Relaxed structures from a DFT study of dicobalt hexacarbonyl tert-butylacetylene adsorbed on fluorinated monoclinic ZrO2(-111), with 18.0 F per nm²

They can include metastable forms and reference structures, such as a clean host or a free molecule. Learned potentials proposed many of the starting structures, and made any amorphous part.

A slab (C12Co2F48H10O54Zr36), relaxed in r2SCAN+rVV10 with the first 48 atoms held:
162
Lattice="11.9703 0 0 -4.9808 11.1149 0 0 0 35" pbc="T T F"
F 9.416 1.998 5.005
F 3.769 5.708 5.004
F -1.879 9.416 5
F 6.556 1.361 5.582
F 0.907 5.067 5.582
F 7.224 8.771 5.582
F 2.499 2.95 5.812
F 8.819 6.657 5.812
F 3.168 10.36 5.813
F -0.054 2.424 5.918
F 6.268 6.127 5.92
F 0.618 9.832 5.919
F 1.662 0.015 6.116
F 7.983 3.722 6.116
F 2.332 7.427 6.116
F 10.669 0.321 6.457
F 5.018 4.027 6.457
F -0.633 7.733 6.457
Zr 9.733 2.516 6.792
Zr 4.082 6.221 6.792
Zr -1.568 9.925 6.79
O 4.276 0.652 6.855
O -1.375 4.358 6.854
O 4.945 8.062 6.856
Zr 6.382 0.217 7.083
Zr 0.731 3.923 7.081
Zr 7.05 7.628 7.082
Zr 3.832 2.529 7.253
Zr -1.818 6.235 7.253
Zr 4.502 9.94 7.253
F 8.421 0.907 7.529
F 2.77 4.612 7.528
F -2.88 8.319 7.529
Zr 0.495 0.382 7.725
Zr 6.815 4.087 7.724
Zr 1.165 7.793 7.724
F 1.828 2.098 7.913
F 8.149 5.802 7.914
F 2.499 9.507 7.915
O 5.924 2.207 7.965
O 0.273 5.912 7.965
O 6.593 9.617 7.966
O -0.662 2.122 8.224
O 5.658 5.827 8.225
O 0.008 9.533 8.225
O 8.57 3.279 8.473
O 2.92 6.984 8.473
O -2.73 10.69 8.473
O 3.85 2.961 9.201
O -1.796 6.676 9.193
O 4.521 10.372 9.211
O 6.666 0.248 9.539
O 1.007 3.946 9.515
O 7.322 7.654 9.515
O 0.222 0.29 9.843
O 6.548 3.99 9.841
O 0.894 7.702 9.841
Zr 5.541 2.031 10.149
Zr -0.088 5.723 10.123
Zr 6.226 9.433 10.145
O 4.247 0.465 10.308
Zr -0.28 2.367 10.334
O -1.405 4.169 10.289
Zr 6.034 6.067 10.326
O 4.925 7.871 10.329
Zr 0.393 9.782 10.346
Zr 8.615 3.545 10.526
O 4.065 5.444 10.537
Zr 2.952 7.24 10.54
Zr -2.692 10.95 10.546
O 9.718 1.735 10.568
O -1.567 9.148 10.578
Zr -2.873 7.587 10.741
Zr 8.438 0.159 10.77
Zr 2.788 3.882 10.763
O 1.784 1.908 11.028
O 8.095 5.614 11.027
O 2.456 9.311 11.046
O 7.322 1.959 11.402
O 1.662 5.661 11.371
O -3.97 9.368 11.364
O 4.499 2.961 11.698
O -1.182 6.62 11.673
O 5.147 10.327 11.725
O -0.244 2.674 12.387
O 6.042 6.26 12.401
O 0.456 10.109 12.409
O 8.956 3.783 12.646
O 3.301 7.44 12.64
O 2.645 0.08 12.669
F 0.173 0.127 12.943
O 2.39 3.706 12.911
O -3.25 7.386 12.886
F 0.81 7.541 12.947
O 3.089 11.08 12.952
Zr 1.497 1.835 13.125
Zr 7.816 5.522 13.136
Zr 2.177 9.209 13.15
F 6.487 3.768 13.192
F 6.282 8.642 13.344
F -0.111 5.001 13.366
F 5.531 1.388 13.46
Zr 7.69 1.973 13.648
Zr -1.18 7.067 13.62
Zr 4.428 3.39 13.718
Zr 5.218 10.765 13.697
Zr 1.934 5.725 13.772
Zr -3.648 9.385 13.778
O 9.755 1.557 13.881
O -1.532 8.966 13.925
O 4.005 5.302 14.03
Zr -1.406 3.411 14.114
Zr 4.911 7.095 14.082
Zr -0.725 10.833 14.121
F 4.029 9.175 14.309
F 3.225 1.855 14.438
F -2.363 5.556 14.427
F 0.32 2.171 14.747
F 6.691 5.967 14.761
F 1.051 9.646 14.773
F 2.652 7.261 14.941
F 8.44 3.41 14.959
F 6.715 10.265 15.012
F -2.8 10.8 15.016
F 0.152 6.675 15.067
F 7.257 1.063 15.259
F 1.762 4.57 15.278
F 8.271 8.188 15.269
F 5.382 3.19 15.377
F 4.579 0.216 15.915
F -1.094 3.873 15.919
F 5.171 7.592 15.898
O 4.513 11.009 16.004
C 4.043 10.572 16.974
H 8.524 2.152 17.231
H 6.201 1.159 17.57
O 0.648 9.269 17.797
O -0.288 1.152 17.905
H 7.85 3.634 17.895
C 1.714 9.584 18.049
C 8.366 2.708 18.155
H 5.628 2.609 18.388
C 6.131 1.651 18.539
Co 3.382 9.985 18.46
H 9.338 2.967 18.579
C 11.014 0.698 18.712
C 3.949 8.302 18.709
O 4.307 7.233 18.873
C 7.523 1.9 19.14
H 5.516 1.04 19.203
C 8.154 0.576 19.453
Co 4.972 11.082 19.954
H 6.878 3.63 20.257
C 3.109 10.64 20.281
C 7.377 2.68 20.456
C 5.841 9.641 20.566
H 8.349 2.899 20.9
O 6.376 8.722 20.978
H 2.568 10.249 21.127
H 6.779 2.122 21.18
C 10.273 1.032 21.301
O 10.495 1.706 22.197

A slab (C12Co2F48H10O54Zr36), relaxed in r2SCAN+rVV10 with the first 48 atoms held:
162
Lattice="11.9703 0 0 -4.9808 11.1149 0 0 0 35" pbc="T T F"
F 9.416 1.998 5.005
F 3.769 5.708 5.004
F -1.879 9.416 5
F 6.556 1.361 5.582
F 0.907 5.067 5.582
F 7.224 8.771 5.582
F 2.499 2.95 5.812
F 8.819 6.657 5.812
F 3.168 10.36 5.813
F -0.054 2.424 5.918
F 6.268 6.127 5.92
F 0.618 9.832 5.919
F 1.662 0.015 6.116
F 7.983 3.722 6.116
F 2.332 7.427 6.116
F 10.669 0.321 6.457
F 5.018 4.027 6.457
F -0.633 7.733 6.457
Zr 9.733 2.516 6.792
Zr 4.082 6.221 6.792
Zr -1.568 9.925 6.79
O 4.276 0.652 6.855
O -1.375 4.358 6.854
O 4.945 8.062 6.856
Zr 6.382 0.217 7.083
Zr 0.731 3.923 7.081
Zr 7.05 7.628 7.082
Zr 3.832 2.529 7.253
Zr -1.818 6.235 7.253
Zr 4.502 9.94 7.253
F 8.421 0.907 7.529
F 2.77 4.612 7.528
F -2.88 8.319 7.529
Zr 0.495 0.382 7.725
Zr 6.815 4.087 7.724
Zr 1.165 7.793 7.724
F 1.828 2.098 7.913
F 8.149 5.802 7.914
F 2.499 9.507 7.915
O 5.924 2.207 7.965
O 0.273 5.912 7.965
O 6.593 9.617 7.966
O -0.662 2.122 8.224
O 5.658 5.827 8.225
O 0.008 9.533 8.225
O 8.57 3.279 8.473
O 2.92 6.984 8.473
O -2.73 10.69 8.473
O 3.854 2.96 9.196
O -1.798 6.675 9.195
O 4.522 10.374 9.213
O 6.666 0.244 9.529
O 1.005 3.946 9.506
O 7.32 7.662 9.518
O 0.221 0.288 9.843
O 6.544 3.988 9.839
O 0.894 7.699 9.838
Zr 5.561 2.018 10.128
Zr -0.097 5.726 10.124
Zr 6.219 9.437 10.15
O 4.252 0.464 10.31
Zr -0.284 2.364 10.333
O -1.402 4.168 10.293
Zr 6.036 6.069 10.33
O 4.919 7.873 10.321
Zr 0.389 9.776 10.336
Zr 8.61 3.544 10.54
Zr 2.955 7.24 10.538
Zr -2.693 10.951 10.543
O 9.724 1.738 10.566
O 4.067 5.44 10.551
O -1.577 9.149 10.563
Zr 2.771 3.88 10.738
Zr -2.878 7.59 10.746
Zr 8.437 0.173 10.781
O 1.779 1.907 11.027
O 8.092 5.619 11.019
O 2.454 9.31 11.035
O 7.329 1.955 11.39
O 1.664 5.659 11.365
O -3.975 9.373 11.375
O 4.478 2.942 11.672
O -1.175 6.632 11.68
O 5.141 10.338 11.741
O -0.242 2.659 12.394
O 6.055 6.31 12.398
O 0.424 10.04 12.401
O 8.993 3.825 12.644
O 2.658 0.091 12.664
O 3.316 7.453 12.652
O 2.401 3.699 12.888
O -3.249 7.39 12.887
O 3.059 11.082 12.931
F 0.169 0.123 12.963
F 6.503 3.801 12.969
F 0.839 7.504 12.968
Zr 1.504 1.828 13.136
Zr 7.829 5.53 13.136
Zr 2.178 9.219 13.13
F 5.523 1.294 13.333
F -0.104 4.993 13.364
F 6.243 8.656 13.355
Zr 4.488 3.362 13.622
Zr -1.163 7.059 13.633
Zr 5.187 10.777 13.715
Zr 7.587 1.969 13.757
Zr 1.95 5.678 13.755
Zr -3.679 9.375 13.791
O 9.694 1.558 13.894
O 4.051 5.242 14.013
O -1.567 8.948 13.96
Zr -1.421 3.394 14.087
Zr 4.913 7.078 14.082
Zr -0.739 10.798 14.1
F 3.274 1.89 14.432
F -2.363 5.573 14.442
F 3.984 9.217 14.388
F 0.315 2.144 14.748
F 6.663 5.886 14.753
F 1.016 9.574 14.758
F 8.409 3.417 14.963
F 2.737 7.143 14.965
F 6.688 10.267 15.023
F -2.814 10.822 15.001
F 5.81 2.968 15.066
F 0.178 6.662 15.078
F 7.315 0.839 15.251
F 1.768 4.532 15.267
F 8.195 8.173 15.268
F 4.618 0.261 15.865
F -1.091 3.877 15.885
F 5.223 7.594 15.885
O 9.628 0.06 16.19
H 2.492 8.587 16.437
C 4.351 10.686 17.201
H 3.094 5.874 17.381
O -0.893 8.884 17.355
C 2.575 8.805 17.483
C 0.02 9.268 17.928
O 6.41 1.532 17.996
C 6.41 0.42 18.246
H 0.753 6.317 18.15
C 3.45 5.9 18.413
H 4.49 6.226 18.412
Co 3.922 9.684 18.568
C 2.6 8.198 18.675
C 5.371 8.696 18.693
Co 1.482 9.811 18.72
H 3.411 4.885 18.815
O 6.343 8.107 18.794
C 1.112 6.314 19.182
C 2.562 6.821 19.265
H 1.066 5.289 19.554
H 0.444 6.929 19.787
C 4.025 10.496 20.142
C 1.062 9.804 20.459
C 3.033 6.819 20.718
H 4.071 7.146 20.792
H 2.962 5.812 21.132
O 4.091 11.039 21.146
H 2.421 7.482 21.332
O 0.756 9.762 21.558

A slab (C12Co2F48H10O54Zr36), relaxed in r2SCAN+rVV10 with the first 48 atoms held:
162
Lattice="11.9703 0 0 -4.9808 11.1149 0 0 0 35" pbc="T T F"
F 9.416 1.998 5.005
F 3.769 5.708 5.004
F -1.879 9.416 5
F 6.556 1.361 5.582
F 0.907 5.067 5.582
F 7.224 8.771 5.582
F 2.499 2.95 5.812
F 8.819 6.657 5.812
F 3.168 10.36 5.813
F -0.054 2.424 5.918
F 6.268 6.127 5.92
F 0.618 9.832 5.919
F 1.662 0.015 6.116
F 7.983 3.722 6.116
F 2.332 7.427 6.116
F 10.669 0.321 6.457
F 5.018 4.027 6.457
F -0.633 7.733 6.457
Zr 9.733 2.516 6.792
Zr 4.082 6.221 6.792
Zr -1.568 9.925 6.79
O 4.276 0.652 6.855
O -1.375 4.358 6.854
O 4.945 8.062 6.856
Zr 6.382 0.217 7.083
Zr 0.731 3.923 7.081
Zr 7.05 7.628 7.082
Zr 3.832 2.529 7.253
Zr -1.818 6.235 7.253
Zr 4.502 9.94 7.253
F 8.421 0.907 7.529
F 2.77 4.612 7.528
F -2.88 8.319 7.529
Zr 0.495 0.382 7.725
Zr 6.815 4.087 7.724
Zr 1.165 7.793 7.724
F 1.828 2.098 7.913
F 8.149 5.802 7.914
F 2.499 9.507 7.915
O 5.924 2.207 7.965
O 0.273 5.912 7.965
O 6.593 9.617 7.966
O -0.662 2.122 8.224
O 5.658 5.827 8.225
O 0.008 9.533 8.225
O 8.57 3.279 8.473
O 2.92 6.984 8.473
O -2.73 10.69 8.473
O 3.85 2.96 9.202
O -1.796 6.673 9.193
O 4.522 10.372 9.211
O 6.666 0.25 9.538
O 1.008 3.946 9.518
O 7.323 7.653 9.514
O 0.221 0.289 9.843
O 6.549 3.991 9.84
O 0.894 7.701 9.841
Zr 5.54 2.032 10.149
Zr -0.086 5.723 10.124
Zr 6.226 9.432 10.146
O 4.247 0.465 10.308
Zr -0.279 2.366 10.335
O -1.405 4.168 10.295
Zr 6.033 6.067 10.326
O 4.925 7.87 10.326
Zr 0.393 9.783 10.345
Zr 8.616 3.545 10.525
O 4.065 5.444 10.534
Zr 2.953 7.24 10.541
Zr -2.692 10.948 10.546
O 9.718 1.735 10.569
O -1.568 9.148 10.576
Zr -2.873 7.587 10.739
Zr 8.439 0.158 10.768
Zr 2.791 3.881 10.768
O 1.785 1.904 11.028
O 8.097 5.612 11.027
O 2.454 9.314 11.04
O 7.321 1.962 11.401
O 1.665 5.659 11.375
O -3.971 9.367 11.363
O 4.506 2.964 11.702
O -1.181 6.623 11.672
O 5.147 10.323 11.73
O -0.245 2.665 12.388
O 6.039 6.256 12.4
O 0.454 10.111 12.407
O 3.308 7.453 12.637
O 2.646 0.074 12.67
O 8.944 3.773 12.654
F 0.173 0.117 12.946
O 2.39 3.695 12.911
O -3.25 7.387 12.884
F 0.813 7.543 12.944
O 3.089 11.081 12.948
Zr 1.496 1.825 13.125
Zr 7.81 5.528 13.133
Zr 2.178 9.211 13.144
F 6.488 3.765 13.238
F -0.113 4.993 13.346
F 6.273 8.637 13.352
F 5.53 1.388 13.471
Zr 7.707 1.975 13.633
Zr -1.177 7.062 13.618
Zr 4.422 3.382 13.728
Zr 5.217 10.753 13.707
Zr 1.929 5.716 13.777
Zr -3.647 9.379 13.781
O 9.765 1.545 13.884
O -1.529 8.962 13.927
O 4.004 5.298 14.017
Zr -1.401 3.407 14.112
Zr 4.901 7.094 14.095
Zr -0.723 10.829 14.126
F 4.014 9.183 14.334
F 3.221 1.84 14.442
F -2.366 5.554 14.419
F 0.317 2.154 14.75
F 6.691 5.975 14.761
F 1.053 9.652 14.767
F 2.664 7.245 14.937
F 8.48 3.385 14.982
F 0.17 6.649 15.049
F 6.715 10.26 15.017
F -2.797 10.792 15.019
F 7.259 1.081 15.249
F 1.772 4.546 15.272
F 8.272 8.18 15.268
F 5.331 3.182 15.413
F 4.578 0.19 15.933
F -1.031 3.924 15.891
F 5.155 7.581 15.91
O 4.53 11.002 16.064
C 3.878 10.774 17.001
H 6.186 1.335 17.341
O 1.223 8.258 17.391
H 8.993 2.812 17.48
C 1.873 9.121 17.756
H 10.206 1.696 18.145
C 6.711 0.935 18.194
C 9.562 2.547 18.373
Co 2.881 10.471 18.356
H 10.205 3.392 18.627
O -1.149 9.762 18.973
C 7.659 1.175 19.108
H 7.191 3.804 19.066
C -0.244 10.344 19.349
C 8.626 2.231 19.55
C 3.999 9.702 19.527
Co 6.14 0.206 19.888
C 7.826 3.496 19.899
H 8.518 4.311 20.123
O 4.724 9.204 20.252
H 10.047 0.91 20.53
C 5.228 1.544 20.547
C 9.444 1.789 20.761
H 7.2 3.336 20.777
O 4.601 2.4 20.969
H 10.119 2.59 21.066
C 1.798 10.61 21.394
H 8.796 1.55 21.606
O 2.224 10.155 22.35

A slab (C12Co2F48H10O54Zr36), relaxed in r2SCAN+rVV10 with the first 48 atoms held:
162
Lattice="11.9703 0 0 -4.9808 11.1149 0 0 0 35" pbc="T T F"
F 9.416 1.998 5.005
F 3.769 5.708 5.004
F -1.879 9.416 5
F 6.556 1.361 5.582
F 0.907 5.067 5.582
F 7.224 8.771 5.582
F 2.499 2.95 5.812
F 8.819 6.657 5.812
F 3.168 10.36 5.813
F -0.054 2.424 5.918
F 6.268 6.127 5.92
F 0.618 9.832 5.919
F 1.662 0.015 6.116
F 7.983 3.722 6.116
F 2.332 7.427 6.116
F 10.669 0.321 6.457
F 5.018 4.027 6.457
F -0.633 7.733 6.457
Zr 9.733 2.516 6.792
Zr 4.082 6.221 6.792
Zr -1.568 9.925 6.79
O 4.276 0.652 6.855
O -1.375 4.358 6.854
O 4.945 8.062 6.856
Zr 6.382 0.217 7.083
Zr 0.731 3.923 7.081
Zr 7.05 7.628 7.082
Zr 3.832 2.529 7.253
Zr -1.818 6.235 7.253
Zr 4.502 9.94 7.253
F 8.421 0.907 7.529
F 2.77 4.612 7.528
F -2.88 8.319 7.529
Zr 0.495 0.382 7.725
Zr 6.815 4.087 7.724
Zr 1.165 7.793 7.724
F 1.828 2.098 7.913
F 8.149 5.802 7.914
F 2.499 9.507 7.915
O 5.924 2.207 7.965
O 0.273 5.912 7.965
O 6.593 9.617 7.966
O -0.662 2.122 8.224
O 5.658 5.827 8.225
O 0.008 9.533 8.225
O 8.57 3.279 8.473
O 2.92 6.984 8.473
O -2.73 10.69 8.473
O 3.853 2.964 9.197
O -1.798 6.672 9.197
O 4.521 10.373 9.208
O 6.66 0.241 9.522
O 1.004 3.947 9.507
O 7.323 7.657 9.517
O 0.223 0.287 9.841
O 6.543 3.991 9.839
O 0.894 7.702 9.839
Zr 5.558 2.02 10.128
Zr -0.092 5.724 10.124
Zr 6.222 9.433 10.137
O 4.252 0.462 10.307
Zr -0.286 2.364 10.331
O -1.401 4.167 10.298
Zr 6.037 6.068 10.335
O 4.922 7.873 10.324
Zr 0.388 9.773 10.341
Zr 8.606 3.541 10.542
Zr 2.954 7.245 10.544
Zr -2.69 10.95 10.54
O 9.721 1.736 10.565
O 4.07 5.443 10.557
O -1.578 9.147 10.564
Zr 2.771 3.888 10.742
Zr -2.877 7.583 10.746
Zr 8.423 0.177 10.769
O 1.779 1.912 11.022
O 8.094 5.611 11.027
O 2.454 9.313 11.042
O 7.322 1.956 11.377
O 1.667 5.665 11.361
O -3.974 9.367 11.375
O 4.476 2.94 11.679
O -1.171 6.631 11.682
O 5.142 10.348 11.713
O -0.251 2.642 12.397
O 6.057 6.304 12.405
O 0.427 10.043 12.404
O 8.996 3.805 12.649
O 2.668 0.092 12.654
O 3.321 7.467 12.661
F 0.177 0.126 12.931
O 2.401 3.704 12.894
O -3.25 7.383 12.886
O 3.067 11.096 12.925
F 6.504 3.794 12.976
F 0.843 7.51 12.969
Zr 1.516 1.829 13.122
Zr 7.827 5.521 13.146
Zr 2.178 9.222 13.149
F 6.228 8.665 13.33
F 5.533 1.288 13.351
F -0.093 4.983 13.359
Zr 4.489 3.368 13.628
Zr -1.158 7.059 13.631
Zr 5.181 10.77 13.665
Zr 7.586 1.963 13.798
Zr 1.949 5.686 13.799
Zr -3.685 9.377 13.754
O 9.702 1.541 13.989
O 4.05 5.245 14.031
O -1.579 8.947 13.951
Zr -1.419 3.386 14.079
Zr 4.91 7.086 14.097
Zr -0.738 10.793 14.111
F 3.278 1.888 14.432
F -2.353 5.571 14.438
F 3.986 9.248 14.396
F 0.343 2.155 14.744
F 6.661 5.886 14.761
F 1.006 9.584 14.763
F 8.394 3.448 14.964
F 2.746 7.165 14.984
F 6.664 10.298 14.989
F -2.834 10.83 14.974
F 5.815 2.956 15.073
F 0.195 6.64 15.066
F 8.146 8.196 15.242
F 7.353 0.833 15.289
F 1.778 4.516 15.29
F 4.589 0.243 15.884
F -1.086 3.866 15.881
F 5.25 7.643 15.875
O 4.645 10.972 16.521
H 0.87 0.908 16.562
O -1.694 8.933 17.172
C 5.393 10.76 17.377
C 0.803 0.623 17.596
H 0.816 3.594 17.759
C -2.191 9.703 17.858
H 10.437 2.72 18.119
O 7.25 7.663 18.052
C 7.004 8.768 18.194
Co 6.642 10.478 18.542
C 3.364 0.99 18.841
C 0.517 1.123 18.804
O 4.247 1.715 18.816
C 0.994 3.533 18.834
Co -2.95 10.97 18.865
H 2.059 3.374 19.008
C 10.636 2.698 19.192
H 0.722 4.493 19.28
C 0.151 2.416 19.47
H -1.601 3.673 19.606
H 9.998 1.943 19.654
C 5.888 10.389 20.16
C -2.933 10.458 20.571
C 0.4 2.366 20.976
H 1.459 2.209 21.19
O 5.354 10.348 21.169
H -0.167 1.562 21.448
H 0.095 3.309 21.435
O -2.968 10.135 21.666

The free adsorbate (C12Co2H10O6), relaxed in r2SCAN+rVV10:
30
C12Co2H10O6
C 0.938 -2.403 -0.311
C -0.099 -1.476 0.342
C -1.503 -2.052 0.106
C 0.17 -1.384 1.842
C -0.019 -0.132 -0.32
C -0.017 0.447 -1.531
Co 1.317 1.305 -0.416
C 1.633 1.69 1.293
O 1.823 1.94 2.392
C 1.692 2.782 -1.35
O 1.935 3.707 -1.972
C 2.754 0.392 -0.815
O 3.705 -0.18 -1.091
Co -1.12 1.496 -0.322
C -2.679 0.871 -0.81
O -3.695 0.477 -1.155
C -1.382 1.766 1.421
O -1.563 1.932 2.537
C -1.241 3.102 -1.088
O -1.315 4.126 -1.587
H 0.837 -3.41 0.098
H 1.953 -2.06 -0.111
H 0.795 -2.453 -1.392
H -1.738 -2.096 -0.959
H -1.555 -3.064 0.511
H -2.262 -1.447 0.605
H 1.173 -1.001 2.036
H -0.55 -0.728 2.333
H 0.091 -2.374 2.297
H -0.079 0.225 -2.584
